Relaxed structures from a DFT study of cyclo[CCCHCHCHCH] adsorbed on Mo/N-terminated β-Mo2N(001)

They can include metastable forms and reference structures, such as a clean host or a free molecule. Learned potentials proposed many of the starting structures, and made any amorphous part.

A slab (C6H4Mo72N36), relaxed in rev-vdW-DF2 with the first 72 atoms held:
118
Lattice="12.0037 0 0 -3.0009 9.0027 0 0 0 27.5" pbc="T T F"
Mo 1.511 1.5 6
Mo 7.512 1.5 6
Mo -1.49 4.501 6
Mo 4.511 4.501 6
Mo 1.51 7.502 6
Mo 7.512 7.502 6
N 0.01 0 6.094
N 6.012 0 6.094
N 3.011 3.001 6.094
N 9.013 3.001 6.094
N 0.01 6.002 6.094
N 6.012 6.002 6.094
Mo 4.511 1.5 6.189
Mo 10.513 1.5 6.189
Mo 1.511 4.501 6.189
Mo 7.512 4.501 6.189
Mo -1.49 7.502 6.189
Mo 4.511 7.502 6.189
Mo 3.011 0 7.997
Mo 9.013 0 7.997
Mo 0.01 3.001 7.997
Mo 6.012 3.001 7.997
Mo 3.011 6.002 7.997
Mo 9.013 6.002 7.997
N 1.511 1.5 8.091
N 7.512 1.5 8.091
N -1.49 4.501 8.091
N 4.511 4.501 8.091
N 1.51 7.502 8.091
N 7.512 7.502 8.091
Mo 0.01 0 8.185
Mo 6.012 0 8.185
Mo 3.011 3.001 8.185
Mo 9.013 3.001 8.185
Mo 0.01 6.002 8.185
Mo 6.012 6.002 8.185
Mo 4.511 1.5 9.993
Mo 10.513 1.5 9.993
Mo 1.511 4.501 9.993
Mo 7.512 4.501 9.993
Mo -1.49 7.502 9.993
Mo 4.511 7.502 9.993
N 3.011 0 10.088
N 9.013 0 10.088
N 0.01 3.001 10.088
N 6.012 3.001 10.088
N 3.011 6.002 10.088
N 9.013 6.002 10.088
Mo 1.511 1.5 10.182
Mo 7.512 1.5 10.182
Mo -1.49 4.501 10.182
Mo 4.511 4.501 10.182
Mo 1.51 7.502 10.182
Mo 7.512 7.502 10.182
Mo 0.01 0 11.99
Mo 6.012 0 11.99
Mo 3.011 3.001 11.99
Mo 9.013 3.001 11.99
Mo 0.01 6.002 11.99
Mo 6.012 6.002 11.99
N 4.511 1.5 12.084
N 10.513 1.5 12.084
N 1.511 4.501 12.084
N 7.512 4.501 12.084
N -1.49 7.502 12.084
N 4.511 7.502 12.084
Mo 3.011 0 12.178
Mo 9.013 0 12.178
Mo 0.01 3.001 12.178
Mo 6.012 3.001 12.178
Mo 3.011 6.002 12.178
Mo 9.013 6.002 12.178
N 3.005 3.014 14.028
N -2.99 9 14.05
N 3.017 8.987 14.049
Mo 1.517 1.509 14.099
Mo 7.504 1.49 14.134
N 9.012 2.995 14.052
N 0.002 6.005 14.062
N 6.027 5.981 14.064
Mo 4.501 1.496 14.237
Mo -1.506 4.516 14.16
Mo 4.493 4.48 14.179
Mo -1.542 7.46 14.239
Mo 1.538 7.507 14.172
Mo 7.529 7.485 14.162
Mo 10.511 1.495 14.258
Mo 1.528 4.521 14.273
Mo 7.548 4.519 14.258
Mo 4.504 7.474 14.25
Mo -0.009 3.017 15.966
Mo 9.076 3.017 16.046
Mo 3.01 6.021 16.011
Mo 9.014 6.002 15.985
Mo 6.019 8.988 15.969
Mo 8.968 8.98 16.046
Mo 3.049 0.108 16.058
Mo 5.966 0.08 16.121
Mo 5.989 2.939 16.056
Mo 3.073 2.951 16.117
Mo 0.025 6.021 16.051
Mo 6.01 6.027 16.053
N 1.416 1.52 16.195
N 7.613 1.495 16.241
N -1.479 4.549 16.346
N 4.516 4.53 16.31
N 1.52 7.503 16.327
N 7.513 7.478 16.357
C 5.188 1.375 17.645
C 3.74 1.351 17.661
C 5.888 2.347 18.428
C 3.05 2.315 18.467
H 1.976 2.213 18.644
H 6.964 2.246 18.596
C 3.785 3.233 19.28
C 5.161 3.252 19.261
H 3.234 3.921 19.926
H 5.711 3.953 19.894

A slab (C6H4Mo72N36), relaxed in rev-vdW-DF2 with the first 72 atoms held:
118
Lattice="12.0037 0 0 -3.0009 9.0027 0 0 0 27.5" pbc="T T F"
Mo 1.511 1.5 6
Mo 7.512 1.5 6
Mo -1.49 4.501 6
Mo 4.511 4.501 6
Mo 1.51 7.502 6
Mo 7.512 7.502 6
N 0.01 0 6.094
N 6.012 0 6.094
N 3.011 3.001 6.094
N 9.013 3.001 6.094
N 0.01 6.002 6.094
N 6.012 6.002 6.094
Mo 4.511 1.5 6.189
Mo 10.513 1.5 6.189
Mo 1.511 4.501 6.189
Mo 7.512 4.501 6.189
Mo -1.49 7.502 6.189
Mo 4.511 7.502 6.189
Mo 3.011 0 7.997
Mo 9.013 0 7.997
Mo 0.01 3.001 7.997
Mo 6.012 3.001 7.997
Mo 3.011 6.002 7.997
Mo 9.013 6.002 7.997
N 1.511 1.5 8.091
N 7.512 1.5 8.091
N -1.49 4.501 8.091
N 4.511 4.501 8.091
N 1.51 7.502 8.091
N 7.512 7.502 8.091
Mo 0.01 0 8.185
Mo 6.012 0 8.185
Mo 3.011 3.001 8.185
Mo 9.013 3.001 8.185
Mo 0.01 6.002 8.185
Mo 6.012 6.002 8.185
Mo 4.511 1.5 9.993
Mo 10.513 1.5 9.993
Mo 1.511 4.501 9.993
Mo 7.512 4.501 9.993
Mo -1.49 7.502 9.993
Mo 4.511 7.502 9.993
N 3.011 0 10.088
N 9.013 0 10.088
N 0.01 3.001 10.088
N 6.012 3.001 10.088
N 3.011 6.002 10.088
N 9.013 6.002 10.088
Mo 1.511 1.5 10.182
Mo 7.512 1.5 10.182
Mo -1.49 4.501 10.182
Mo 4.511 4.501 10.182
Mo 1.51 7.502 10.182
Mo 7.512 7.502 10.182
Mo 0.01 0 11.99
Mo 6.012 0 11.99
Mo 3.011 3.001 11.99
Mo 9.013 3.001 11.99
Mo 0.01 6.002 11.99
Mo 6.012 6.002 11.99
N 4.511 1.5 12.084
N 10.513 1.5 12.084
N 1.511 4.501 12.084
N 7.512 4.501 12.084
N -1.49 7.502 12.084
N 4.511 7.502 12.084
Mo 3.011 0 12.178
Mo 9.013 0 12.178
Mo 0.01 3.001 12.178
Mo 6.012 3.001 12.178
Mo 3.011 6.002 12.178
Mo 9.013 6.002 12.178
N 9.008 3.014 14.028
N -2.984 8.988 14.049
N 3.012 9 14.05
Mo 1.503 1.49 14.135
Mo 7.519 1.509 14.101
N 3.011 2.995 14.052
N 0.025 5.98 14.064
N 6.005 6.005 14.061
Mo 10.503 1.496 14.238
Mo 4.496 4.516 14.16
Mo 10.496 4.48 14.178
Mo 1.527 7.485 14.162
Mo 4.46 7.46 14.239
Mo 7.54 7.507 14.172
Mo 4.509 1.495 14.258
Mo 1.546 4.519 14.258
Mo 7.529 4.52 14.273
Mo -1.498 7.474 14.25
Mo 3.074 3.017 16.046
Mo 5.992 3.017 15.967
Mo 3.012 6.002 15.986
Mo 9.012 6.021 16.011
Mo 0.017 8.987 15.969
Mo 2.966 8.98 16.046
Mo 9.052 0.107 16.058
Mo 11.969 0.08 16.121
Mo -0.014 2.939 16.057
Mo 9.074 2.95 16.117
Mo 0.008 6.027 16.053
Mo 6.026 6.021 16.051
N 1.611 1.495 16.242
N 7.418 1.52 16.197
N -1.487 4.529 16.31
N 4.523 4.549 16.346
N 7.522 7.503 16.327
N 1.511 7.478 16.357
C 11.19 1.374 17.646
C 9.742 1.35 17.662
C -0.113 2.343 18.432
C 9.052 2.312 18.468
H 0.964 2.244 18.596
H 7.977 2.213 18.643
C -0.841 3.246 19.267
C 9.787 3.228 19.284
H -0.29 3.944 19.901
H 9.236 3.915 19.931

A slab (C6H4Mo72N36), relaxed in rev-vdW-DF2 with the first 72 atoms held:
118
Lattice="12.0037 0 0 -3.0009 9.0027 0 0 0 27.5" pbc="T T F"
Mo 1.511 1.5 6
Mo 7.512 1.5 6
Mo -1.49 4.501 6
Mo 4.511 4.501 6
Mo 1.51 7.502 6
Mo 7.512 7.502 6
N 0.01 0 6.094
N 6.012 0 6.094
N 3.011 3.001 6.094
N 9.013 3.001 6.094
N 0.01 6.002 6.094
N 6.012 6.002 6.094
Mo 4.511 1.5 6.189
Mo 10.513 1.5 6.189
Mo 1.511 4.501 6.189
Mo 7.512 4.501 6.189
Mo -1.49 7.502 6.189
Mo 4.511 7.502 6.189
Mo 3.011 0 7.997
Mo 9.013 0 7.997
Mo 0.01 3.001 7.997
Mo 6.012 3.001 7.997
Mo 3.011 6.002 7.997
Mo 9.013 6.002 7.997
N 1.511 1.5 8.091
N 7.512 1.5 8.091
N -1.49 4.501 8.091
N 4.511 4.501 8.091
N 1.51 7.502 8.091
N 7.512 7.502 8.091
Mo 0.01 0 8.185
Mo 6.012 0 8.185
Mo 3.011 3.001 8.185
Mo 9.013 3.001 8.185
Mo 0.01 6.002 8.185
Mo 6.012 6.002 8.185
Mo 4.511 1.5 9.993
Mo 10.513 1.5 9.993
Mo 1.511 4.501 9.993
Mo 7.512 4.501 9.993
Mo -1.49 7.502 9.993
Mo 4.511 7.502 9.993
N 3.011 0 10.088
N 9.013 0 10.088
N 0.01 3.001 10.088
N 6.012 3.001 10.088
N 3.011 6.002 10.088
N 9.013 6.002 10.088
Mo 1.511 1.5 10.182
Mo 7.512 1.5 10.182
Mo -1.49 4.501 10.182
Mo 4.511 4.501 10.182
Mo 1.51 7.502 10.182
Mo 7.512 7.502 10.182
Mo 0.01 0 11.99
Mo 6.012 0 11.99
Mo 3.011 3.001 11.99
Mo 9.013 3.001 11.99
Mo 0.01 6.002 11.99
Mo 6.012 6.002 11.99
N 4.511 1.5 12.084
N 10.513 1.5 12.084
N 1.511 4.501 12.084
N 7.512 4.501 12.084
N -1.49 7.502 12.084
N 4.511 7.502 12.084
Mo 3.011 0 12.178
Mo 9.013 0 12.178
Mo 0.01 3.001 12.178
Mo 6.012 3.001 12.178
Mo 3.011 6.002 12.178
Mo 9.013 6.002 12.178
N 0.001 0.024 14.037
N 3.014 9.001 14.049
Mo 1.465 1.511 14.117
N 3.025 2.99 14.053
N 9.01 3.012 14.068
N 0.01 5.996 14.06
N 6.016 6.005 14.061
Mo 1.507 7.489 14.099
Mo 7.525 7.522 14.134
Mo 4.571 1.548 14.233
Mo 7.502 1.509 14.165
Mo -1.47 4.52 14.197
Mo 4.528 4.482 14.16
Mo -1.521 7.485 14.225
Mo 10.529 1.524 14.274
Mo 1.501 4.48 14.254
Mo 7.481 4.481 14.26
Mo 4.509 7.504 14.256
Mo 6.038 0.013 16.042
Mo 9.007 0.018 15.973
Mo 0.036 3.032 16.006
Mo 3.013 3.011 16.041
Mo 6.023 3.003 15.98
Mo 3.018 5.995 15.968
Mo 9.011 6.04 15.988
Mo 9.012 2.986 16.058
Mo 5.928 5.969 16.055
Mo -0.091 6.062 16.121
Mo 9.03 8.878 16.134
Mo 0.068 8.994 16.075
N 1.483 1.512 16.228
N 1.596 7.452 16.206
N 7.386 7.48 16.24
N 7.508 1.514 16.351
N 4.499 4.452 16.358
N 10.489 4.486 16.355
C -0.877 7.48 17.612
C -2.311 7.423 17.854
H 9.177 6.408 17.991
C -0.235 8.656 18.066
C 9.043 8.5 18.555
H 7.991 8.395 18.829
C 2.208 0.523 19.035
C 0.841 0.467 19.231
H 2.803 1.33 19.47
H 0.341 1.22 19.847
